Relaxed point defects in IrSeSn (Pbca)

Each is one defect in a periodic cell, named by the atoms that it adds and removes. Nearby atoms may have rearranged, and its site needn't be the most stable one. Unless it was free, the lattice is the bulk crystal's, which may come from another functional.

One interstitial Se atom (Ir32Se33Sn32, charge +3, atomic moments summing to 0.8 μB), loosely relaxed in r2SCAN:
97
Lattice="0 12.765 0 -11.8586 6.3825 0 0 6.3825 12.7372" pbc="T T T"
Sn -2.206 4.055 0.034
Sn -3.78 7.243 0.058
Sn -2.21 10.44 0.054
Sn -3.768 13.613 0.076
Ir -7.205 9.535 0.636
Ir -10.631 12.745 0.64
Ir -10.626 6.368 0.672
Ir -7.234 15.94 0.701
Se -6.782 7.248 1.55
Se -0.891 7.259 1.547
Se -11.075 10.412 1.499
Se -6.798 13.626 1.531
Se -5.133 4.063 1.585
Se -5.124 10.44 1.566
Se -0.877 13.625 1.571
Se -11.077 16.836 1.565
Ir -1.315 3.164 2.43
Ir -4.705 6.379 2.464
Ir -1.31 9.561 2.469
Ir -4.729 12.749 2.479
Sn -9.781 13.754 2.93
Sn -8.135 10.351 2.954
Sn -9.711 7.217 3.067
Sn -8.145 16.845 3.089
Sn -2.254 5.536 3.171
Sn -2.24 11.935 3.245
Sn -3.792 15.125 3.238
Sn -3.802 8.759 3.261
Ir -10.65 9.566 3.787
Ir -7.305 12.845 3.774
Ir -7.234 6.456 3.859
Ir -10.639 16.029 3.878
Se -11.396 11.94 4.43
Se -0.874 15.11 4.739
Se -6.796 15.156 4.73
Se -11.073 18.324 4.743
Se -5.14 5.578 4.768
Se -6.824 8.77 4.775
Se -0.898 8.77 4.775
Se -5.211 11.952 4.783
Se -8.998 11.919 5.214
Ir -1.31 12.818 5.635
Ir -4.698 16.028 5.633
Ir -1.371 6.468 5.653
Ir -4.73 9.644 5.673
Sn -9.698 8.749 6.249
Sn -8.162 18.369 6.244
Sn -9.69 15.208 6.286
Sn -3.793 7.275 6.439
Sn -2.223 10.455 6.438
Sn -3.774 13.639 6.395
Sn -2.222 16.833 6.414
Ir -7.213 16.03 7.022
Ir -10.631 19.153 7.034
Ir -10.494 12.83 7.141
Ir -7.176 9.504 7.157
Sn -8.004 11.935 7.548
Se -0.824 7.262 7.932
Se -11.031 10.459 7.929
Se -0.862 13.652 7.93
Se -11.059 16.86 7.932
Se -5.086 16.876 7.931
Se -5.052 10.423 7.99
Se -6.561 13.904 8.038
Se -6.781 19.996 7.954
Ir -1.271 9.57 8.823
Ir -1.274 15.964 8.809
Ir -4.671 19.149 8.841
Ir -4.626 12.762 8.871
Sn -8.15 16.834 9.437
Sn -9.715 19.991 9.434
Sn -3.726 8.734 9.634
Sn -2.169 11.936 9.601
Sn -9.732 13.669 9.564
Sn -3.729 15.155 9.621
Sn -2.186 18.334 9.598
Sn -8.119 10.226 9.74
Ir -7.234 12.782 10.236
Ir -10.622 16.026 10.237
Ir -7.217 19.171 10.236
Ir -10.631 22.366 10.239
Se -0.861 8.741 11.124
Se -11.071 11.917 11.118
Se -5.101 11.91 11.137
Se -6.782 15.108 11.101
Se -0.871 15.117 11.116
Se -11.061 18.316 11.093
Se -5.106 18.294 11.127
Se -6.719 21.395 11.207
Ir -4.674 9.611 12.032
Ir -1.293 12.815 11.999
Ir -4.684 15.993 12.004
Ir -1.293 19.194 12.014
Sn -9.708 15.118 12.626
Sn -8.154 18.288 12.606
Sn -9.728 21.518 12.639
Sn -8.149 11.929 12.665

One interstitial Se atom (Ir32Se33Sn32, charge +5, atomic moments summing to 0.9 μB), loosely relaxed in r2SCAN:
97
Lattice="0 12.765 0 -11.8586 6.3825 0 0 6.3825 12.7372" pbc="T T T"
Sn -2.146 4 0.038
Sn -3.716 13.646 0.097
Ir -10.601 6.363 0.68
Ir -7.185 9.547 0.71
Ir -10.584 12.724 0.674
Ir -7.193 15.964 0.71
Se -0.792 7.199 1.543
Se -5.295 10.691 1.477
Se -5.083 4.091 1.589
Se -6.804 7.225 1.578
Se -11.005 10.415 1.561
Se -0.833 13.615 1.579
Se -6.793 13.674 1.614
Se -11.045 16.831 1.556
Se -3.62 8.814 1.727
Ir -1.249 3.128 2.445
Ir -4.6 6.403 2.413
Ir -1.328 9.541 2.392
Ir -4.675 12.759 2.489
Sn -9.68 7.25 3.082
Sn -8.129 10.431 3.142
Sn -9.676 13.622 3.086
Sn -8.1 16.825 3.103
Sn -2.119 5.461 3.17
Sn -2.189 11.941 3.257
Sn -3.731 15.136 3.273
Ir -10.588 16.016 3.827
Ir -7.173 6.436 3.869
Ir -10.603 9.618 3.865
Ir -7.198 12.803 3.892
Sn -3.281 8.096 4.191
Se -11.053 11.937 4.744
Se -11.022 18.33 4.739
Se -5.133 5.531 4.793
Se -6.733 8.739 4.768
Se -0.715 8.834 4.842
Se -5.115 11.899 4.803
Se -6.772 15.109 4.764
Se -0.828 15.117 4.769
Ir -1.341 6.494 5.598
Ir -1.269 12.821 5.641
Ir -4.672 16 5.657
Ir -4.654 9.582 5.778
Sn -9.681 8.74 6.271
Sn -8.127 11.917 6.291
Sn -9.663 15.113 6.29
Sn -8.12 18.308 6.294
Sn -3.761 13.619 6.427
Sn -2.193 16.818 6.413
Sn -2.188 10.498 6.501
Sn -3.821 7.156 6.712
Ir -10.636 12.749 7.029
Ir -10.599 19.129 7.044
Ir -7.204 9.541 7.074
Ir -7.196 15.93 7.054
Se -0.847 7.259 7.941
Se -11.034 10.445 7.926
Se -6.776 13.623 7.937
Se -0.833 13.643 7.936
Se -11.022 16.821 7.93
Se -5.12 10.42 8.01
Se -5.12 16.792 7.978
Se -6.803 20.003 7.996
Ir -1.262 9.55 8.835
Ir -4.671 12.731 8.823
Ir -1.269 15.95 8.818
Ir -4.695 19.085 8.938
Sn -9.687 13.619 9.436
Sn -9.687 20.001 9.448
Sn -8.131 10.414 9.456
Sn -8.108 16.801 9.469
Sn -2.167 11.927 9.573
Sn -3.74 15.105 9.575
Sn -2.17 18.317 9.601
Sn -3.743 8.726 9.674
Ir -7.221 12.797 10.232
Ir -10.584 15.989 10.224
Ir -10.594 22.381 10.23
Ir -7.197 19.167 10.278
Se -5.189 11.799 11.038
Se -0.814 8.731 11.116
Se -11.006 11.931 11.106
Se -6.764 15.093 11.144
Se -0.813 15.081 11.095
Se -11.003 18.283 11.104
Se -5.099 18.295 11.186
Se -6.781 21.479 11.161
Ir -4.67 9.604 12.048
Ir -1.242 12.767 11.98
Ir -4.629 15.983 12.031
Ir -1.237 19.23 11.991
Sn -3.747 13.376 12.505
Sn -8.14 11.922 12.633
Sn -9.68 15.11 12.623
Sn -2.086 16.873 12.612
Sn -9.676 21.498 12.633
Sn -8.134 18.333 12.652

One interstitial Se atom (Ir32Se33Sn32, charge -1, atomic moments summing to 0.9 μB), loosely relaxed in r2SCAN:
97
Lattice="0 12.765 0 -11.8586 6.3825 0 0 6.3825 12.7372" pbc="T T T"
Sn -2.136 4.015 0.064
Sn -2.092 10.42 0.09
Sn -3.678 13.664 0.071
Ir -10.631 6.332 0.696
Ir -10.574 12.738 0.71
Ir -7.203 15.971 0.722
Ir -7.43 9.476 0.857
Se -5.522 11.202 0.911
Se -5.078 8.879 1.539
Se -5.046 4.075 1.554
Se -0.793 7.243 1.579
Se -11.036 10.431 1.609
Se -0.844 13.606 1.608
Se -10.998 16.807 1.6
Se -6.95 6.98 1.685
Se -6.826 13.74 1.659
Ir -4.441 6.336 2.329
Ir -1.263 3.155 2.488
Ir -1.225 9.549 2.495
Ir -4.657 12.846 2.497
Sn -9.773 7.237 3.139
Sn -9.685 13.598 3.123
Sn -2.123 5.524 3.249
Sn -8.156 10.404 3.19
Sn -8.142 16.806 3.154
Sn -2.22 11.911 3.257
Sn -3.729 15.175 3.283
Sn -3.467 8.574 3.544
Ir -10.646 9.61 3.918
Ir -7.207 12.795 3.916
Ir -10.588 15.964 3.902
Ir -7.452 6.405 4.043
Se -5.164 5.558 4.684
Se -5.109 11.868 4.745
Se -6.823 8.669 4.806
Se -0.788 8.719 4.835
Se -11.034 11.911 4.785
Se -6.77 15.108 4.795
Se -0.867 15.084 4.798
Se -11.07 18.277 4.797
Ir -1.269 6.407 5.675
Ir -4.657 9.551 5.679
Ir -1.311 12.771 5.679
Ir -4.669 15.983 5.661
Sn -9.686 8.703 6.293
Sn -8.107 11.903 6.312
Sn -9.662 15.099 6.311
Sn -3.789 7.141 6.406
Sn -3.783 13.595 6.411
Sn -2.197 16.795 6.443
Sn -8.149 18.261 6.37
Sn -2.2 10.411 6.477
Ir -7.205 9.534 7.095
Ir -10.582 12.731 7.08
Ir -7.196 15.906 7.108
Ir -10.617 19.098 7.099
Se -0.832 7.225 7.97
Se -11.009 10.421 7.951
Se -5.1 10.402 7.961
Se -6.754 13.598 7.957
Se -0.848 13.615 7.964
Se -11.02 16.796 7.962
Se -5.092 16.797 7.953
Se -6.779 19.979 7.975
Ir -4.652 12.709 8.82
Ir -1.247 15.919 8.837
Ir -4.66 19.112 8.787
Ir -1.264 9.532 8.85
Sn -8.096 10.397 9.478
Sn -9.657 13.598 9.476
Sn -8.052 16.731 9.542
Sn -9.644 19.968 9.468
Sn -3.743 8.706 9.596
Sn -2.16 11.91 9.606
Sn -3.706 15.072 9.571
Sn -2.162 18.286 9.621
Ir -7.204 12.763 10.247
Ir -10.573 15.963 10.248
Ir -10.556 22.349 10.242
Ir -7.175 19.128 10.296
Se -0.817 8.706 11.138
Se -11.017 11.895 11.125
Se -5.104 11.87 11.096
Se -0.776 15.087 11.136
Se -10.965 18.264 11.127
Se -4.966 18.308 11.062
Se -6.714 15.094 11.214
Se -6.753 21.459 11.162
Ir -4.646 9.592 12.003
Ir -1.181 12.763 11.987
Ir -4.415 15.966 11.96
Ir -1.244 19.173 12.023
Sn -8.173 11.889 12.598
Sn -3.608 13.456 12.642
Sn -8.171 18.3 12.648
Sn -9.748 15.079 12.667
Sn -9.665 21.495 12.659

One interstitial Se atom (Ir32Se33Sn32, charge -3, atomic moments summing to 0.9 μB), loosely relaxed in r2SCAN:
97
Lattice="0 12.765 0 -11.8586 6.3825 0 0 6.3825 12.7372" pbc="T T T"
Sn -9.506 8.662 0.001
Sn -3.756 7.264 0.089
Sn -2.175 10.384 0.095
Sn -3.714 13.635 0.087
Sn -2.455 4.286 0.193
Ir -7.107 9.545 0.738
Ir -10.544 12.772 0.724
Ir -7.205 15.925 0.713
Ir -10.46 6.318 0.812
Se -5.142 4.026 1.645
Se -6.731 7.231 1.61
Se -0.811 7.244 1.593
Se -5.042 10.441 1.62
Se -6.751 13.612 1.594
Se -10.996 16.8 1.621
Se -10.919 10.491 1.653
Se -0.822 13.488 1.666
Ir -1.385 3.118 2.465
Ir -4.642 6.348 2.497
Ir -1.257 9.529 2.484
Ir -4.654 12.735 2.501
Sn -8.084 10.414 3.123
Sn -9.663 13.62 3.135
Sn -8.124 16.803 3.129
Sn -2.171 5.516 3.241
Sn -9.655 7.241 3.176
Sn -3.729 8.722 3.28
Sn -2.18 11.897 3.274
Sn -3.755 15.081 3.289
Ir -7.185 6.398 3.908
Ir -7.193 12.797 3.896
Ir -10.59 15.977 3.925
Ir -10.484 9.602 4.015
Se -5.081 5.524 4.799
Se -6.775 8.707 4.78
Se -0.84 8.707 4.78
Se -10.986 11.904 4.794
Se -5.108 11.917 4.797
Se -6.769 15.107 4.784
Se -0.796 15.135 4.766
Se -11.024 18.293 4.803
Ir -1.264 6.372 5.599
Ir -4.691 9.604 5.649
Ir -1.271 12.814 5.639
Ir -4.656 15.98 5.678
Sn -8.135 11.936 6.294
Sn -8.128 18.299 6.31
Sn -9.683 8.718 6.354
Sn -2.244 10.478 6.35
Sn -9.723 15.161 6.371
Sn -2.158 16.779 6.414
Sn -3.743 7.239 6.454
Sn -3.74 13.615 6.454
Ir -7.219 9.559 7.069
Ir -10.599 12.772 7.117
Ir -7.197 15.933 7.076
Ir -10.591 19.115 7.101
Se -0.937 7.225 7.879
Se -11.022 10.445 7.989
Se -5.132 10.439 7.957
Se -6.776 13.624 7.962
Se -0.838 13.61 7.959
Se -11.092 16.77 8.047
Se -5.093 16.807 7.969
Se -6.774 20.011 7.957
Ir -1.545 9.571 8.631
Ir -4.666 12.754 8.849
Ir -1.268 15.926 8.83
Ir -4.686 19.119 8.85
Sn -8.111 10.423 9.479
Sn -9.643 13.588 9.515
Sn -8.034 16.821 9.485
Sn -9.671 19.973 9.492
Sn -3.809 8.737 9.634
Sn -2.197 11.899 9.609
Sn -3.737 15.11 9.628
Sn -2.223 18.265 9.618
Ir -7.178 12.786 10.264
Ir -7.176 19.184 10.258
Ir -10.562 22.348 10.274
Se -0.579 8.227 10.432
Ir -10.325 16.004 10.39
Se -0.82 15.107 11.132
Se -6.781 21.485 11.145
Se -10.995 11.866 11.205
Se -5.094 11.921 11.151
Se -6.715 15.106 11.15
Se -10.979 18.301 11.151
Se -5.082 18.31 11.164
Ir -4.706 9.604 12.049
Ir -1.305 12.861 12.021
Ir -4.631 15.994 12.044
Ir -1.357 19.076 12.016
Se -0.389 9.323 12.57
Sn -8.083 11.91 12.667
Sn -8.085 18.287 12.668
Sn -9.667 21.5 12.674

Sn in place of one Ir atom (Ir31Se32Sn33, charge +1), relaxed in r2SCAN:
96
Lattice="0 12.765 0 -11.8586 6.3825 0 0 6.3825 12.7372" pbc="T T T"
Sn -2.218 4.06 0.056
Sn -3.79 7.237 0.076
Sn -2.179 10.412 0.062
Sn -3.75 13.626 0.073
Ir -10.592 6.37 0.692
Ir -7.141 9.494 0.719
Sn -10.288 12.836 0.674
Ir -7.187 15.959 0.699
Se -5.08 4.051 1.591
Se -6.75 7.209 1.596
Se -0.814 7.207 1.599
Se -11.06 10.305 1.586
Se -5.055 10.407 1.609
Se -6.736 13.633 1.591
Se -0.856 13.603 1.588
Se -11.042 16.857 1.588
Ir -1.299 3.13 2.476
Ir -4.665 6.344 2.491
Ir -1.263 9.548 2.485
Ir -4.658 12.733 2.49
Sn -9.671 7.213 3.096
Sn -8.096 10.384 3.109
Sn -8.103 16.815 3.1
Sn -2.174 5.54 3.235
Sn -3.737 8.708 3.271
Sn -2.188 11.91 3.257
Sn -3.762 15.105 3.263
Sn -9.593 13.682 3.546
Ir -7.203 6.404 3.895
Ir -10.591 9.571 3.876
Ir -7.187 12.773 3.895
Ir -10.611 16.011 3.893
Se -5.095 5.527 4.785
Se -6.764 8.706 4.773
Se -0.861 8.731 4.781
Se -11.078 11.861 4.775
Se -5.083 11.899 4.78
Se -6.757 15.112 4.772
Se -0.848 15.089 4.773
Se -11.031 18.299 4.777
Ir -1.282 6.417 5.654
Ir -4.667 9.596 5.663
Ir -1.278 12.789 5.654
Ir -4.67 15.988 5.663
Sn -9.683 8.721 6.293
Sn -8.11 11.909 6.31
Sn -8.122 18.313 6.293
Sn -3.755 7.228 6.444
Sn -2.197 10.425 6.447
Sn -3.757 13.613 6.448
Sn -9.703 15.164 6.376
Sn -2.197 16.805 6.432
Ir -7.206 9.538 7.067
Ir -10.6 12.741 7.051
Ir -7.213 15.943 7.067
Ir -10.605 19.125 7.072
Se -11.048 10.43 7.927
Se -6.787 13.63 7.938
Se -6.773 20.007 7.941
Se -0.843 7.237 7.959
Se -5.112 10.427 7.959
Se -0.859 13.624 7.952
Se -11.057 16.835 7.971
Se -5.109 16.817 7.962
Ir -1.279 9.549 8.839
Ir -4.701 12.731 8.825
Ir -1.29 15.939 8.821
Ir -4.671 19.13 8.837
Sn -8.135 10.426 9.452
Sn -9.693 13.619 9.46
Sn -8.127 16.816 9.467
Sn -9.712 20.001 9.494
Sn -3.756 8.737 9.624
Sn -2.227 11.919 9.607
Sn -3.768 15.099 9.627
Sn -2.189 18.307 9.615
Ir -7.225 12.795 10.229
Ir -10.588 15.978 10.245
Ir -7.211 19.202 10.23
Ir -10.627 22.399 10.229
Se -0.841 8.733 11.144
Se -11.058 11.942 11.114
Se -5.129 11.915 11.13
Se -6.762 15.098 11.124
Se -0.898 15.085 11.117
Se -11.096 18.308 11.107
Se -5.078 18.303 11.131
Se -6.769 21.504 11.116
Ir -1.48 12.813 11.939
Ir -4.683 9.604 12.024
Ir -4.676 15.986 12.033
Ir -1.28 19.185 12.028
Sn -8.099 11.963 12.646
Sn -9.647 15.106 12.627
Sn -7.794 18.203 12.606
Sn -9.622 21.789 12.577

Sn in place of one Ir atom (Ir31Se32Sn33, charge +3), loosely relaxed in r2SCAN:
96
Lattice="0 12.765 0 -11.8586 6.3825 0 0 6.3825 12.7372" pbc="T T T"
Sn -2.184 4.044 0.064
Sn -3.745 7.222 0.076
Sn -2.184 10.431 0.076
Sn -3.749 13.622 0.07
Ir -10.597 6.355 0.691
Ir -7.205 9.529 0.692
Sn -10.655 12.846 0.706
Ir -7.193 15.937 0.712
Se -5.09 4.061 1.583
Se -6.769 7.248 1.59
Se -11.052 10.295 1.593
Se -5.095 10.421 1.591
Se -6.801 13.629 1.582
Se -0.856 13.611 1.587
Se -11.062 16.842 1.603
Se -1.02 7.266 1.727
Ir -1.298 3.146 2.484
Ir -4.687 6.356 2.476
Ir -1.303 9.59 2.516
Ir -4.696 12.737 2.462
Sn -9.684 7.213 3.097
Sn -8.113 10.396 3.115
Sn -8.11 16.822 3.111
Sn -2.248 5.492 3.313
Sn -3.778 8.734 3.273
Sn -2.211 11.946 3.275
Sn -3.776 15.098 3.254
Sn -9.627 13.683 3.532
Ir -7.205 6.421 3.879
Ir -10.607 9.578 3.877
Ir -7.206 12.78 3.882
Ir -10.624 16.016 3.897
Se -5.11 5.533 4.779
Se -6.768 8.718 4.768
Se -0.865 8.744 4.804
Se -11.087 11.864 4.784
Se -5.103 11.912 4.774
Se -6.757 15.112 4.762
Se -0.848 15.089 4.788
Se -11.033 18.305 4.777
Ir -1.289 6.413 5.669
Ir -4.679 9.613 5.662
Ir -1.276 12.797 5.668
Ir -4.667 15.988 5.655
Sn -9.673 8.718 6.286
Sn -8.103 11.911 6.309
Sn -8.111 18.305 6.28
Sn -3.76 7.239 6.44
Sn -3.753 13.618 6.447
Sn -9.691 15.149 6.364
Sn -2.201 10.433 6.458
Sn -2.192 16.797 6.457
Ir -7.196 9.542 7.064
Ir -10.599 12.731 7.054
Ir -7.195 15.932 7.055
Ir -10.593 19.121 7.064
Se -11.033 10.424 7.934
Se -6.756 13.622 7.94
Se -11.05 16.815 7.942
Se -6.752 20.007 7.919
Se -0.84 7.234 7.96
Se -5.094 10.43 7.96
Se -0.833 13.62 7.966
Se -5.094 16.812 7.952
Ir -1.267 9.539 8.846
Ir -4.664 12.735 8.84
Ir -4.664 19.12 8.837
Ir -1.265 15.927 8.851
Sn -8.104 10.431 9.45
Sn -9.666 13.584 9.445
Sn -8.106 16.796 9.432
Sn -9.663 20.012 9.448
Sn -3.744 8.73 9.616
Sn -2.166 11.919 9.631
Sn -3.749 15.105 9.626
Sn -2.172 18.302 9.619
Ir -7.191 12.796 10.24
Ir -10.579 15.935 10.203
Ir -7.181 19.2 10.21
Ir -10.601 22.381 10.234
Se -10.978 18.226 11.023
Se -0.83 8.715 11.138
Se -11.049 11.931 11.113
Se -5.088 11.912 11.135
Se -6.746 15.101 11.111
Se -0.847 15.094 11.146
Se -5.047 18.288 11.119
Se -6.737 21.501 11.109
Ir -4.672 9.609 12.027
Ir -1.277 12.796 12.029
Ir -4.661 15.978 12.034
Ir -1.271 19.183 12.029
Sn -7.857 18.228 12.507
Sn -8.081 11.975 12.649
Sn -9.654 15.073 12.593
Sn -9.592 21.835 12.573

Sn in place of one Ir atom (Ir31Se32Sn33, charge -1), loosely relaxed in r2SCAN:
96
Lattice="0 12.765 0 -11.8586 6.3825 0 0 6.3825 12.7372" pbc="T T T"
Sn -2.214 4.055 0.05
Sn -3.797 7.234 0.08
Sn -2.178 10.405 0.065
Sn -3.747 13.618 0.082
Ir -10.588 6.364 0.7
Ir -7.134 9.505 0.712
Ir -7.174 15.959 0.7
Sn -10.171 12.867 0.845
Se -0.837 7.194 1.527
Se -5.073 4.046 1.592
Se -6.755 7.209 1.6
Se -11.05 10.311 1.592
Se -5.05 10.409 1.61
Se -6.704 13.615 1.578
Se -0.848 13.599 1.593
Se -11.025 16.838 1.612
Ir -1.295 3.132 2.474
Ir -4.668 6.342 2.495
Ir -1.271 9.542 2.477
Ir -4.621 12.727 2.499
Sn -9.673 7.216 3.11
Sn -8.088 10.41 3.106
Sn -8.097 16.801 3.108
Sn -2.156 5.554 3.216
Sn -3.731 8.705 3.267
Sn -2.168 11.9 3.262
Sn -3.75 15.103 3.269
Sn -9.599 13.664 3.413
Ir -7.203 6.401 3.899
Ir -10.576 9.579 3.89
Ir -7.168 12.784 3.918
Ir -10.585 16.012 3.931
Se -5.09 5.524 4.786
Se -6.757 8.712 4.77
Se -0.839 8.729 4.776
Se -11.037 11.891 4.785
Se -5.071 11.899 4.79
Se -6.743 15.105 4.774
Se -0.838 15.097 4.775
Se -11.03 18.31 4.777
Ir -1.273 6.418 5.644
Ir -4.656 9.594 5.666
Ir -1.276 12.798 5.659
Ir -4.656 15.985 5.669
Sn -9.674 8.716 6.302
Sn -8.109 11.916 6.305
Sn -9.69 15.13 6.347
Sn -8.123 18.305 6.292
Sn -3.743 7.227 6.439
Sn -2.184 10.42 6.438
Sn -3.751 13.609 6.45
Sn -2.184 16.809 6.428
Ir -7.201 9.543 7.065
Ir -10.599 12.729 7.085
Ir -7.206 15.937 7.068
Ir -10.6 19.121 7.082
Se -11.038 10.42 7.937
Se -6.783 13.627 7.945
Se -6.767 20.004 7.931
Se -0.84 7.227 7.963
Se -5.106 10.423 7.962
Se -0.852 13.622 7.956
Se -11.041 16.823 7.969
Se -5.097 16.811 7.964
Ir -1.281 9.538 8.827
Ir -4.697 12.729 8.83
Ir -1.282 15.939 8.826
Ir -4.654 19.125 8.827
Sn -8.133 10.419 9.453
Sn -9.695 13.619 9.473
Sn -8.131 16.813 9.462
Sn -9.732 19.963 9.532
Sn -3.748 8.728 9.621
Sn -2.216 11.902 9.591
Sn -3.757 15.095 9.63
Sn -2.19 18.301 9.619
Ir -7.229 12.79 10.237
Ir -10.593 15.981 10.25
Ir -7.198 19.196 10.205
Ir -10.618 22.387 10.239
Se -0.838 8.73 11.143
Se -11.049 11.93 11.127
Se -5.131 11.909 11.132
Se -6.761 15.099 11.126
Se -0.899 15.082 11.12
Se -5.093 18.305 11.136
Se -6.763 21.498 11.113
Se -11.118 18.314 11.174
Ir -1.503 12.806 11.912
Ir -4.668 9.595 12.02
Ir -4.669 15.984 12.031
Ir -1.276 19.176 12.029
Sn -9.649 15.115 12.646
Sn -7.816 18.22 12.587
Sn -9.608 21.745 12.578
Sn -8.101 11.95 12.654

Sn in place of one Ir atom (Ir31Se32Sn33, charge -3), loosely relaxed in r2SCAN:
96
Lattice="0 12.765 0 -11.8586 6.3825 0 0 6.3825 12.7372" pbc="T T T"
Sn -2.257 4.074 0.012
Sn -3.8 7.23 0.074
Sn -2.192 10.408 0.061
Sn -3.76 13.633 0.083
Ir -10.605 6.393 0.728
Ir -7.141 9.508 0.704
Ir -7.218 15.964 0.686
Sn -10.224 12.777 0.898
Se -0.863 7.196 1.519
Se -5.124 4.054 1.574
Se -6.773 7.213 1.599
Se -5.064 10.401 1.606
Se -6.722 13.619 1.578
Se -0.913 13.633 1.564
Se -11.036 16.854 1.617
Se -11.114 10.266 1.709
Ir -1.527 3.126 2.337
Ir -4.678 6.353 2.485
Ir -1.28 9.552 2.476
Ir -4.648 12.72 2.498
Sn -9.64 7.245 3.133
Sn -8.024 10.427 3.125
Sn -8.102 16.808 3.107
Sn -2.179 5.532 3.192
Sn -3.731 8.703 3.266
Sn -2.173 11.922 3.255
Sn -3.813 15.097 3.264
Sn -9.575 13.661 3.419
Ir -7.182 6.39 3.903
Ir -7.131 12.795 3.924
Ir -10.579 16.014 3.93
Ir -10.339 9.607 4.008
Se -0.769 15.139 4.681
Se -5.065 5.525 4.784
Se -6.715 8.704 4.789
Se -0.829 8.716 4.765
Se -10.96 11.867 4.81
Se -5.047 11.895 4.797
Se -6.732 15.122 4.777
Se -11.014 18.32 4.78
Ir -1.247 6.39 5.618
Ir -1.261 12.799 5.645
Ir -4.622 9.584 5.682
Ir -4.649 15.99 5.683
Sn -9.632 8.703 6.339
Sn -8.087 11.905 6.306
Sn -9.682 15.128 6.35
Sn -8.111 18.309 6.292
Sn -3.707 7.211 6.439
Sn -2.161 10.427 6.421
Sn -3.723 13.62 6.441
Sn -2.128 16.755 6.358
Ir -7.168 9.534 7.093
Ir -10.575 12.735 7.11
Ir -7.209 15.942 7.078
Ir -10.58 19.118 7.1
Se -0.829 7.217 7.949
Se -6.773 13.631 7.945
Se -0.84 13.626 7.937
Se -6.749 19.999 7.938
Se -11.025 10.422 7.951
Se -5.08 10.43 7.968
Se -11.041 16.817 7.964
Se -5.088 16.815 7.965
Ir -1.281 9.532 8.812
Ir -4.68 12.736 8.826
Ir -1.28 15.935 8.809
Ir -4.639 19.122 8.829
Sn -8.143 10.418 9.458
Sn -9.693 13.629 9.494
Sn -8.142 16.811 9.465
Sn -9.738 19.963 9.547
Sn -3.748 8.73 9.624
Sn -2.206 11.904 9.567
Sn -3.752 15.1 9.628
Sn -2.185 18.291 9.6
Ir -7.233 12.792 10.234
Ir -7.211 19.19 10.207
Ir -10.603 15.985 10.254
Ir -10.625 22.388 10.256
Se -0.858 8.728 11.129
Se -11.047 11.937 11.143
Se -5.141 11.912 11.127
Se -6.779 15.097 11.127
Se -0.908 15.092 11.116
Se -5.099 18.302 11.137
Se -6.8 21.495 11.109
Se -11.128 18.308 11.172
Ir -1.51 12.812 11.884
Ir -4.708 9.604 11.998
Ir -4.676 15.976 12.024
Ir -1.29 19.165 12.007
Sn -7.84 18.221 12.59
Sn -9.65 21.686 12.604
Sn -8.134 11.961 12.651
Sn -9.71 15.174 12.704

Sn in place of one Ir atom (Ir31Se32Sn33, charge +2, atomic moments summing to 0.8 μB), relaxed in r2SCAN:
96
Lattice="0 12.765 0 -11.8586 6.3825 0 0 6.3825 12.7372" pbc="T T T"
Sn -2.22 4.058 0.05
Sn -3.796 7.237 0.066
Sn -2.185 10.416 0.062
Sn -3.746 13.627 0.071
Ir -10.592 6.362 0.688
Ir -7.168 9.509 0.713
Sn -10.374 12.795 0.729
Ir -7.19 15.948 0.709
Se -5.081 4.058 1.586
Se -6.754 7.226 1.597
Se -0.848 7.223 1.6
Se -11.038 10.283 1.594
Se -5.065 10.412 1.603
Se -6.749 13.643 1.602
Se -0.855 13.608 1.583
Se -11.048 16.854 1.598
Ir -1.293 3.148 2.47
Ir -4.667 6.353 2.485
Ir -1.268 9.556 2.486
Ir -4.664 12.735 2.48
Sn -9.674 7.209 3.098
Sn -8.095 10.386 3.122
Sn -8.102 16.817 3.11
Sn -2.186 5.536 3.248
Sn -3.744 8.717 3.271
Sn -2.191 11.92 3.259
Sn -3.761 15.106 3.261
Sn -9.588 13.685 3.566
Ir -7.2 6.41 3.89
Ir -10.595 9.57 3.882
Ir -7.183 12.775 3.898
Ir -10.612 16.01 3.897
Se -5.096 5.53 4.781
Se -6.763 8.708 4.774
Se -0.862 8.734 4.783
Se -11.08 11.858 4.779
Se -5.082 11.901 4.779
Se -6.754 15.113 4.772
Se -0.848 15.09 4.774
Se -11.028 18.299 4.778
Ir -1.28 6.417 5.655
Ir -4.67 9.601 5.663
Ir -1.273 12.791 5.654
Ir -4.667 15.989 5.659
Sn -9.68 8.715 6.297
Sn -8.107 11.909 6.314
Sn -8.117 18.31 6.289
Sn -3.755 7.231 6.441
Sn -2.197 10.427 6.447
Sn -3.754 13.614 6.447
Sn -9.702 15.164 6.38
Sn -2.195 16.805 6.436
Ir -7.205 9.537 7.067
Ir -10.6 12.739 7.051
Ir -7.209 15.94 7.064
Ir -10.602 19.12 7.074
Se -11.044 10.426 7.933
Se -6.782 13.629 7.937
Se -6.768 20.007 7.934
Se -0.841 7.24 7.957
Se -5.11 10.428 7.959
Se -0.854 13.622 7.953
Se -11.058 16.831 7.971
Se -5.106 16.817 7.958
Ir -1.279 9.546 8.839
Ir -4.698 12.73 8.824
Ir -1.283 15.936 8.828
Ir -4.672 19.129 8.837
Sn -8.132 10.426 9.45
Sn -9.691 13.609 9.456
Sn -8.125 16.812 9.459
Sn -9.704 19.992 9.489
Sn -3.756 8.737 9.62
Sn -2.223 11.916 9.602
Sn -3.769 15.1 9.624
Sn -2.181 18.307 9.611
Ir -7.222 12.797 10.229
Ir -10.588 15.968 10.242
Ir -7.201 19.202 10.226
Ir -10.624 22.377 10.237
Se -0.844 8.728 11.142
Se -11.059 11.932 11.112
Se -5.128 11.913 11.127
Se -6.761 15.101 11.118
Se -0.905 15.079 11.118
Se -11.085 18.295 11.109
Se -5.058 18.302 11.122
Se -6.76 21.503 11.112
Ir -1.476 12.809 11.935
Ir -4.688 9.603 12.025
Ir -4.682 15.99 12.032
Ir -1.276 19.183 12.027
Sn -8.09 11.971 12.647
Sn -9.642 15.088 12.606
Sn -7.774 18.229 12.58
Sn -9.604 21.822 12.576
